Relaxed structures: P4132 Ta3Al2C(110) on Fm-3m Al(110)

1 cell of Ta3Al2C(110) on 6 of Al(110), with [001] along [1-1-1]; the film is strained by −2.2% and −2.2% in the plane and +1.4% along its normal. The learned potential PET-MAD placed the film on the substrate, for up to three pairs of terminations. DFT then relaxed up to 6 Å on each side of the interface, with the rest of the substrate held and the rest of the film rigid, and the same atoms of each slab alone.

The interface (78 Al, 12 C and 36 Ta atoms), relaxed in r2SCAN+rVV10:
126
Lattice="5.6254 3.9777 0 -5.6254 7.9555 0 0 0 40.32" pbc="T T F"
Al 0 0.001 6.731
Al -2.813 3.978 6.731
Al 0 3.978 6.731
Al 2.812 3.978 6.731
Al -2.813 7.956 6.731
Al 0 7.956 6.731
Al 1.405 1.988 8.05
Al -1.407 5.965 8.05
Al 1.406 5.965 8.05
Al 4.218 5.965 8.05
Al -1.407 9.943 8.05
Al 1.406 9.943 8.05
Al -2.812 3.976 9.523
Al 0.001 3.976 9.523
Al 2.814 3.976 9.523
Al -5.624 7.954 9.523
Al -2.812 7.954 9.523
Al 0.001 7.954 9.523
Al -1.405 1.987 10.892
Al 1.407 1.987 10.892
Al -4.218 5.965 10.892
Al -1.405 5.965 10.892
Al 1.407 5.965 10.892
Al -1.405 9.943 10.892
Al 0 0 12.333
Al -2.813 3.978 12.333
Al 0 3.978 12.333
Al 2.813 3.978 12.333
Al -2.813 7.955 12.333
Al 0 7.956 12.333
Al -1.404 1.993 13.718
Al 1.448 2.009 13.742
Al 1.399 5.943 13.711
Al -1.399 9.988 13.675
Al -1.405 5.907 13.84
Al -4.202 5.974 13.776
Al 0.029 0.113 15.112
Al -2.834 7.957 15.118
Al -0.034 7.998 15.062
Al -0.015 3.866 15.152
Al 2.846 4.116 15.222
Al 2.834 7.794 15.214
Al -1.265 9.986 16.301
Al 1.04 6.016 16.397
Al 1.586 2.116 16.625
Al -4.03 5.777 16.58
Al -0.964 2.495 17.307
Al -1.484 5.135 17.321
Al -2.475 7.874 17.732
Al -5.506 7.866 17.759
Al 1.229 4.463 18.505
Al 2.127 7.216 18.481
Al 3.394 2.675 18.637
Al -0.108 9.049 18.579
C -3.979 7.843 19.139
Al 3.814 5.114 19.332
Al -0.497 6.59 19.277
Ta -3.227 5.847 19.549
Ta 0.907 1.885 19.576
Ta -1.158 3.872 19.966
C 0.976 3.832 20.5
C 2.333 7.882 20.483
Ta -2.321 8.485 20.491
Ta 0.002 11.176 20.498
Ta 1.653 5.856 20.974
Ta 2.82 3.215 21.416
Ta 0.487 8.49 21.395
Al -1.145 6.194 21.735
Al 4.453 5.52 21.763
C -1.16 9.828 21.77
Al -3.574 6.622 22.448
Al 1.256 1.101 22.453
Ta -2.588 3.867 22.603
Ta 0.264 3.869 22.611
Ta -1.651 8.48 23.426
Ta -0.673 11.181 23.429
Al 2.667 5.083 23.578
Al 0.628 6.63 23.571
Al 2.263 2.644 24.287
C -1.165 3.865 24.272
Al 1.038 9.063 24.285
Ta -0.423 1.876 24.667
Ta -1.904 5.855 24.67
Ta -3.974 7.842 25.076
C 5.165 3.87 25.546
Ta 0.497 4.501 25.543
Ta 2.802 7.21 25.546
C -1.864 7.839 25.543
Ta -1.164 9.832 26.011
Ta 3.28 4.492 26.418
Ta 0.018 7.22 26.422
Al 1.657 2.217 26.794
C 1.649 5.855 26.821
Al 1.641 9.495 26.796
Al -0.772 2.644 27.513
Al -1.553 5.082 27.514
Ta -5.412 7.845 27.662
Ta -2.538 7.843 27.663
Ta 1.175 4.49 28.472
Ta 2.122 7.217 28.474
Al 3.442 2.65 28.614
Al -0.144 9.059 28.617
Al 3.851 5.085 29.342
Al -0.553 6.624 29.344
C -3.977 7.845 29.326
Ta 0.913 1.871 29.693
Ta -3.241 5.86 29.696
Ta -1.163 3.865 30.082
C 0.921 3.868 30.573
C 2.378 7.84 30.577
Ta -2.304 8.489 30.586
Ta -0.025 11.173 30.585
Ta 1.646 5.854 31.025
Ta 2.804 3.245 31.433
Ta 0.493 8.466 31.435
Al 4.448 5.532 31.866
Al -1.161 6.18 31.866
C -1.165 9.833 31.882
Ta 0.262 3.789 32.58
Ta -2.594 3.947 32.584
Al 1.294 1.13 32.661
Al -3.631 6.595 32.681
Ta -1.694 8.521 33.394
Ta -0.648 11.146 33.395
Al 2.645 4.983 33.634
Al 0.652 6.726 33.629

The strained slab of P4132 Ta3Al2C(110) alone (24 Al, 12 C and 36 Ta atoms), relaxed in r2SCAN+rVV10:
72
Lattice="5.6254 3.9777 0 -5.6254 7.9555 0 0 0 28" pbc="T T F"
Al 3.877 5.072 6.839
Al -0.592 6.684 6.839
C -3.983 7.867 6.886
Ta 0.858 1.869 7.336
Ta -3.198 5.909 7.337
Ta -1.171 3.889 7.609
C 0.99 3.89 7.896
C 2.295 7.867 7.897
Ta -2.333 8.497 8.023
Ta -0.007 11.216 8.023
Ta 1.642 5.878 8.425
Ta 2.811 3.247 8.895
Ta 0.474 8.51 8.896
Al 4.438 5.545 9.286
Al -1.153 6.211 9.286
C -1.17 9.857 9.253
Al 1.243 1.125 10.006
Al -3.583 6.653 10.007
Ta -2.611 3.919 10.121
Ta 0.27 3.861 10.12
Ta -1.656 8.516 10.959
Ta -0.685 11.197 10.961
Al 2.655 5.105 11.086
Al 0.629 6.653 11.087
Al 2.261 2.674 11.816
C -1.171 3.889 11.769
Al 1.023 9.083 11.818
Ta -0.43 1.9 12.189
Ta -1.911 5.879 12.192
Ta -3.981 7.866 12.599
C 5.158 3.894 13.068
Ta 0.49 4.525 13.066
Ta 2.795 7.234 13.069
C -1.871 7.863 13.066
Ta -1.171 9.856 13.534
Ta 3.273 4.516 13.94
Ta 0.011 7.244 13.945
Al 1.65 2.241 14.316
C 1.642 5.879 14.344
Al 1.634 9.519 14.319
Al -0.779 2.668 15.035
Al -1.56 5.106 15.036
Ta -5.419 7.869 15.184
Ta -2.545 7.867 15.185
Ta 1.168 4.515 15.995
Ta 2.115 7.241 15.996
Al 3.435 2.675 16.137
Al -0.151 9.083 16.14
C -3.984 7.869 16.848
Al 3.844 5.109 16.864
Al -0.561 6.648 16.866
Ta 0.906 1.895 17.215
Ta -3.248 5.884 17.218
Ta -1.17 3.889 17.604
C 0.914 3.892 18.095
C 2.371 7.864 18.1
Ta -2.311 8.513 18.108
Ta -0.032 11.197 18.108
Ta 1.639 5.878 18.547
Ta 2.797 3.269 18.955
Ta 0.486 8.49 18.957
Al 4.441 5.557 19.389
Al -1.168 6.204 19.389
C -1.172 9.857 19.405
Ta 0.255 3.813 20.103
Ta -2.601 3.971 20.106
Al 1.287 1.154 20.183
Al -3.638 6.619 20.203
Ta -1.701 8.546 20.917
Ta -0.655 11.17 20.918
Al 2.638 5.007 21.157
Al 0.645 6.75 21.151

The interface (78 Al, 12 C and 36 Ta atoms), relaxed in r2SCAN+rVV10:
126
Lattice="5.6254 3.9777 0 -5.6254 7.9555 0 0 0 40.32" pbc="T T F"
Al 0 0.001 6.623
Al -2.813 3.978 6.623
Al 0 3.978 6.623
Al 2.812 3.978 6.623
Al -2.813 7.956 6.623
Al 0 7.956 6.623
Al 1.405 1.988 7.942
Al -1.407 5.965 7.942
Al 1.406 5.965 7.942
Al 4.218 5.965 7.942
Al -1.407 9.943 7.942
Al 1.406 9.943 7.942
Al -2.812 3.976 9.415
Al 0.001 3.976 9.415
Al 2.814 3.976 9.415
Al -5.624 7.954 9.415
Al -2.812 7.954 9.415
Al 0.001 7.954 9.415
Al -1.405 1.987 10.784
Al 1.407 1.987 10.784
Al -4.218 5.965 10.784
Al -1.405 5.965 10.784
Al 1.407 5.965 10.784
Al -1.405 9.943 10.784
Al 0 0 12.225
Al -2.813 3.978 12.225
Al 0 3.978 12.225
Al 2.813 3.978 12.225
Al -2.813 7.955 12.225
Al 0 7.956 12.225
Al 1.451 5.946 13.63
Al 4.232 5.92 13.617
Al -4.234 6.013 13.617
Al -1.453 5.987 13.629
Al 1.403 1.954 13.67
Al -1.405 9.979 13.67
Al -0.064 4.079 14.892
Al 0.059 7.854 14.892
Al 2.765 3.909 15.046
Al -2.77 8.022 15.045
Al 2.81 7.957 15.033
Al 5.623 3.979 15.235
Al -4.06 5.94 16.313
Al 4.048 5.992 16.312
Al 0.907 3.346 17.126
Al -0.004 5.966 17.052
Al -0.919 8.584 17.125
Al 3.761 3.28 17.542
Al -3.775 8.65 17.54
Al 2.805 7.953 17.913
Al 2.198 5.266 18.634
Al -2.212 6.662 18.632
Al -0.554 1.818 18.701
Al 0.539 10.112 18.701
Al 1.793 2.784 19.529
Ta -0.474 4.584 19.496
Ta 0.459 7.346 19.496
Al -1.808 9.145 19.529
Ta 4.194 3.958 20.39
Ta -4.209 7.971 20.389
Al -3.228 5.181 20.537
Al 3.213 6.749 20.538
C -0.008 5.965 21.126
Al 0.009 2.322 21.311
Al -0.024 9.608 21.31
Ta 1.642 4.633 21.562
Ta -1.658 7.297 21.562
Ta 2.805 1.987 22.059
C 3.503 3.986 22.485
Ta -1.15 4.623 22.47
Ta 1.134 7.306 22.47
C -3.519 7.944 22.485
Ta 5.617 3.976 22.987
Ta -3.566 5.967 23.343
Ta 3.55 5.962 23.344
C 2.805 7.954 23.748
Al 0.613 2.767 23.77
Al -0.629 9.162 23.768
Al 1.013 5.2 24.451
Al -1.03 6.73 24.452
Ta 3.285 3.341 24.611
Ta -3.3 8.587 24.61
Ta -1.383 3.973 25.424
Ta 1.365 7.958 25.422
Al -0.395 1.214 25.573
Al 0.383 10.712 25.571
C 2.806 1.984 26.264
Al 2.8 5.625 26.288
Al -2.814 6.304 26.29
Ta 1.176 3.348 26.664
Ta -1.192 8.58 26.666
Ta -0.008 5.966 27.073
Ta 3.958 3.34 27.54
C -0.707 3.973 27.542
C 0.692 7.957 27.54
Ta -3.971 8.588 27.543
Ta 2.805 7.952 28.008
Ta -0.748 1.989 28.414
Ta 0.736 9.937 28.419
C 5.618 3.974 28.821
Al 2.19 5.19 28.776
Al -2.203 6.735 28.779
Al 1.796 2.759 29.502
Al -1.815 9.169 29.502
Ta -0.488 4.623 29.638
Ta 0.474 7.303 29.639
Ta 4.171 3.982 30.465
Ta -4.19 7.944 30.464
Al -3.219 5.194 30.587
Al 3.205 6.73 30.583
Al 0.014 2.318 31.313
Al -0.031 9.606 31.313
C -0.006 5.961 31.358
Ta 1.632 4.606 31.686
Ta -1.647 7.318 31.688
Ta 2.804 1.985 32.115
Ta -1.204 4.591 32.538
Ta 1.187 7.332 32.541
C 3.462 3.982 32.681
C -3.48 7.941 32.681
Ta -0.008 11.925 32.978
Ta -3.595 5.923 33.278
Ta 3.581 5.999 33.278
Al 0.597 2.846 33.742
Al -0.615 9.081 33.738
C 2.805 7.95 33.764

The strained slab of P4132 Ta3Al2C(110) alone (24 Al, 12 C and 36 Ta atoms), relaxed in r2SCAN+rVV10:
72
Lattice="5.6254 3.9777 0 -5.6254 7.9555 0 0 0 28" pbc="T T F"
Al 1.802 2.811 6.804
Al -1.824 9.117 6.803
Ta -0.555 4.695 7.05
Ta 0.534 7.232 7.05
Ta 4.186 4.046 7.87
Al -3.197 5.204 7.885
Al 3.175 6.724 7.887
Ta -4.208 7.882 7.869
Al 0.018 2.305 8.576
C -0.011 5.964 8.587
Al -0.04 9.623 8.575
Ta 1.656 4.613 8.966
Ta -1.679 7.315 8.966
Ta 2.802 1.986 9.422
C 3.515 3.968 9.887
Ta -1.15 4.62 9.879
Ta 1.128 7.308 9.878
C -3.538 7.961 9.886
Ta 5.614 3.975 10.372
Ta -3.564 5.958 10.754
Ta 3.543 5.97 10.755
Al 0.604 2.752 11.119
Al -0.626 9.175 11.117
C 2.802 7.953 11.15
Al 1.009 5.192 11.841
Al -1.031 6.736 11.842
Ta 3.27 3.351 11.992
Ta -3.291 8.575 11.992
Ta -1.386 3.972 12.814
Ta 1.362 7.958 12.811
Al -0.398 1.213 12.963
Al 0.38 10.711 12.961
C 2.803 1.984 13.653
Al 2.797 5.624 13.677
Al -2.817 6.303 13.679
Ta 1.173 3.347 14.053
Ta -1.195 8.579 14.056
Ta -0.011 5.965 14.463
Ta 3.955 3.339 14.93
C -0.71 3.972 14.932
C 0.689 7.956 14.93
Ta -3.974 8.587 14.933
Ta 2.802 7.951 15.398
Ta -0.751 1.988 15.804
Ta 0.734 9.936 15.809
C 5.615 3.973 16.21
Al 2.188 5.19 16.166
Al -2.206 6.734 16.169
Al 1.793 2.758 16.892
Al -1.818 9.168 16.892
Ta -0.491 4.623 17.028
Ta 0.471 7.302 17.029
Ta 4.168 3.981 17.855
Ta -4.193 7.943 17.853
Al -3.222 5.193 17.977
Al 3.202 6.729 17.973
Al 0.011 2.318 18.703
C -0.009 5.961 18.747
Al -0.034 9.605 18.702
Ta 1.629 4.605 19.075
Ta -1.65 7.317 19.077
Ta 2.802 1.984 19.505
Ta -1.207 4.59 19.928
Ta 1.184 7.332 19.931
C 3.459 3.981 20.071
C -3.483 7.94 20.071
Ta 5.615 3.969 20.368
Ta -3.598 5.922 20.668
Ta 3.578 5.998 20.668
Al 0.594 2.845 21.131
Al -0.618 9.081 21.128
C 2.802 7.95 21.154

The interface (78 Al, 12 C and 36 Ta atoms), relaxed in r2SCAN+rVV10:
126
Lattice="5.6254 3.9777 0 -5.6254 7.9555 0 0 0 40.32" pbc="T T F"
Al 0 0.001 6.732
Al -2.813 3.978 6.732
Al 0 3.978 6.732
Al 2.812 3.978 6.732
Al -2.813 7.956 6.732
Al 0 7.956 6.732
Al 1.405 1.988 8.051
Al -1.407 5.965 8.051
Al 1.406 5.965 8.051
Al 4.218 5.965 8.051
Al -1.407 9.943 8.051
Al 1.406 9.943 8.051
Al -2.812 3.976 9.524
Al 0.001 3.976 9.524
Al 2.814 3.976 9.524
Al -5.624 7.954 9.524
Al -2.812 7.954 9.524
Al 0.001 7.954 9.524
Al -1.405 1.987 10.893
Al 1.407 1.987 10.893
Al -4.218 5.965 10.893
Al -1.405 5.965 10.893
Al 1.407 5.965 10.893
Al -1.405 9.943 10.893
Al 0 0 12.334
Al -2.813 3.978 12.334
Al 0 3.978 12.334
Al 2.813 3.978 12.334
Al -2.813 7.955 12.334
Al 0 7.956 12.334
Al -1.374 2.002 13.718
Al 1.435 2.001 13.738
Al -1.438 5.958 13.735
Al 1.372 5.956 13.717
Al -1.404 9.95 13.787
Al 1.399 9.938 13.786
Al 0.021 0.03 15.12
Al -0.003 3.982 15.119
Al 2.884 4.056 15.108
Al -0.028 7.923 15.128
Al 2.737 7.88 15.107
Al -2.818 7.958 15.227
Al 1.532 2.171 16.526
Al -1.548 5.795 16.516
Al -1.328 2.093 16.564
Al 1.325 5.867 16.562
Al -1.364 9.908 16.689
Al 1.35 9.976 16.687
Al 0.217 0.325 17.746
Al 2.887 4.086 17.828
Al -0.221 7.613 17.762
Al 2.732 7.861 17.824
Al -2.813 7.95 18.25
Al -0.038 4.025 18.339
Ta 4.224 5.838 19.488
Ta 1.436 6.103 19.493
Al 0.569 8.814 19.792
Al -0.532 11.083 19.802
C -2.8 7.96 20.254
Al 2.673 3.662 20.409
Al -2.638 4.297 20.405
Ta 1.199 1.313 20.618
Ta -1.169 6.647 20.597
Ta 0.018 3.98 21.129
C -0.658 1.979 21.569
C 0.682 5.98 21.57
Ta -3.929 6.612 21.584
Ta -1.664 9.301 21.582
Ta 2.828 5.968 22.097
Ta 4.897 3.996 22.447
Ta 0.76 7.939 22.442
Al 2.206 3.208 22.868
Al -2.174 4.75 22.867
C 0.017 9.946 22.857
Al -1.771 7.189 23.534
Al -3.822 8.725 23.536
Ta -0.463 2.622 23.7
Ta 0.497 5.336 23.702
Ta -4.175 5.976 24.52
Ta -1.418 9.938 24.519
Al 3.22 4.747 24.678
Al 2.438 7.189 24.677
Al 0.022 0.342 25.384
C 0.017 3.978 25.358
Al 0.011 7.618 25.382
Ta 1.645 2.617 25.761
Ta -1.613 5.341 25.759
Ta -2.797 7.959 26.168
Ta -1.135 2.625 26.638
Ta 1.169 5.333 26.635
C -3.496 5.966 26.637
C -2.097 9.95 26.635
Ta 0.016 9.945 27.103
Ta 3.573 3.975 27.514
Ta 2.088 7.96 27.509
Al 0.633 0.769 27.887
C 2.829 5.968 27.912
Al -0.598 7.188 27.885
Al 1.033 3.207 28.605
Al -1.005 4.756 28.604
Ta -3.278 6.601 28.749
Ta -2.315 9.314 28.751
Ta -1.358 1.967 29.571
Ta 1.387 5.99 29.57
Al 0.42 8.724 29.685
Al -0.388 11.165 29.69
C -2.795 7.955 30.386
Al 2.803 3.619 30.471
Al -2.773 4.337 30.468
Ta 1.187 1.344 30.759
Ta -1.156 6.614 30.754
Ta 0.014 3.978 31.135
C -0.671 2.024 31.669
C 0.698 5.933 31.665
Ta -3.859 6.642 31.77
Ta -1.74 9.271 31.771
Ta 2.824 5.964 32.142
Ta 4.918 3.974 32.431
Ta 0.738 7.96 32.429
C 0.016 9.944 32.696
Al 2.254 3.299 33.088
Al -2.224 4.647 33.09
Ta -0.346 2.627 33.625
Ta 0.377 5.317 33.622
Al -1.703 7.167 33.643
Al -3.889 8.741 33.646

The strained slab of P4132 Ta3Al2C(110) alone (24 Al, 12 C and 36 Ta atoms), relaxed in r2SCAN+rVV10:
72
Lattice="5.6254 3.9777 0 -5.6254 7.9555 0 0 0 28" pbc="T T F"
Ta 4.223 5.87 7.01
Ta 1.442 6.057 7.01
Al 0.386 8.648 6.954
Al -0.347 11.234 6.954
Al 2.706 3.621 7.509
Al -2.668 4.328 7.51
C -2.794 7.952 7.903
Ta 1.196 1.331 8.187
Ta -1.158 6.618 8.186
Ta 0.019 3.975 8.436
Ta -3.979 6.524 8.874
Ta -1.608 9.381 8.874
C -0.719 1.99 8.967
C 0.757 5.959 8.966
Ta 2.832 5.963 9.485
Ta 4.944 3.974 9.837
Ta 0.721 7.952 9.837
Al 2.234 3.214 10.15
Al -2.195 4.735 10.15
C 0.02 9.941 10.223
Al -1.784 7.168 10.925
Al -3.804 8.737 10.926
Ta -0.431 2.61 11.049
Ta 0.47 5.339 11.049
Ta -4.173 5.976 11.875
Ta -1.413 9.929 11.874
Al 3.217 4.737 12.035
Al 2.448 7.189 12.035
Al 0.025 0.337 12.748
C 0.02 3.973 12.722
Al 0.014 7.613 12.746
Ta 1.648 2.613 13.125
Ta -1.61 5.336 13.122
Ta -2.794 7.954 13.531
Ta -1.131 2.62 14.001
Ta 1.172 5.328 13.998
C -3.492 5.961 14
C -2.093 9.945 13.998
Ta 0.019 9.941 14.466
Ta 3.576 3.97 14.877
Ta 2.091 7.955 14.872
Al -0.595 7.183 15.248
Al 0.637 0.764 15.251
C 2.833 5.963 15.276
Al 1.036 3.202 15.969
Al -1.002 4.751 15.968
Ta -3.275 6.597 16.112
Ta -2.312 9.309 16.114
Ta -1.355 1.962 16.934
Ta 1.391 5.985 16.933
Al 0.424 8.72 17.049
Al -0.385 11.16 17.053
C -2.792 7.95 17.75
Al 2.807 3.615 17.834
Al -2.77 4.332 17.832
Ta 1.19 1.339 18.122
Ta -1.153 6.609 18.118
Ta 0.017 3.973 18.499
C -0.668 2.019 19.032
C 0.701 5.928 19.029
Ta -3.855 6.637 19.133
Ta -1.737 9.266 19.134
Ta 2.828 5.96 19.505
Ta 4.921 3.969 19.795
Ta 0.741 7.955 19.793
C 0.02 9.94 20.059
Al 2.257 3.294 20.451
Al -2.221 4.643 20.454
Ta -0.343 2.622 20.988
Ta 0.381 5.313 20.985
Al -1.7 7.162 21.006
Al -3.885 8.736 21.01
